Relaxed crystal structures

Bi2InO4Cl (P4/mmm), relaxed in r2SCAN+rVV10:
{"group": "P4/mmm", "cell": {"a": 3.793, "c": 8.844}, "sites": [["Bi", "2g", 0, 0, 0.277], ["In", "1c", 0.5, 0.5, 0], ["O", "4i", 0, 0.5, 0.1488], ["Cl", "1d", 0.5, 0.5, 0.5]]}

BiZnO2I (Amm2), relaxed in r2SCAN+rVV10:
{"group": "Amm2", "cell": {"a": 3.982, "b": 3.784, "c": 12.904}, "sites": [["Bi", "2a", 0, 0, 0], ["Zn", "2b", 0.5, 0, 0.3533], ["O", "2a", 0, 0, 0.405], ["O", "2b", 0.5, 0, 0.9225], ["I", "2b", 0.5, 0, 0.6767]]}

Bi3O4I (P4/mmm), relaxed in r2SCAN+rVV10:
{"group": "P4/mmm", "cell": {"a": 3.966, "c": 9.629}, "sites": [["Bi", "1a", 0, 0, 0], ["Bi", "2h", 0.5, 0.5, 0.2625], ["O", "4i", 0, 0.5, 0.1526], ["I", "1b", 0, 0, 0.5]]}

LiBi2O3(IO3) (R3), relaxed in r2SCAN+rVV10:
{"group": "R3", "cell": {"a": 5.627, "c": 17.596}, "sites": [["Bi", "3a", 0, 0, 0.02], ["Bi", "3a", 0, 0, 0.4767], ["I", "3a", 0, 0, 0.225], ["Li", "3a", 0, 0, 0.7318], ["O", "9b", 0.0607, 0.3151, 0.2712], ["O", "9b", 0.3185, 0.3129, 0.091]]}

Li2BiO2I (Amm2), relaxed in r2SCAN+rVV10:
{"group": "Amm2", "cell": {"a": 4.076, "b": 3.8, "c": 13.757}, "sites": [["Bi", "2a", 0, 0, 0], ["Li", "2b", 0.5, 0, 0.4081], ["Li", "2a", 0, 0, 0.2753], ["O", "2a", 0, 0, 0.4136], ["O", "2b", 0.5, 0, 0.9424], ["I", "2b", 0.5, 0, 0.6949]]}
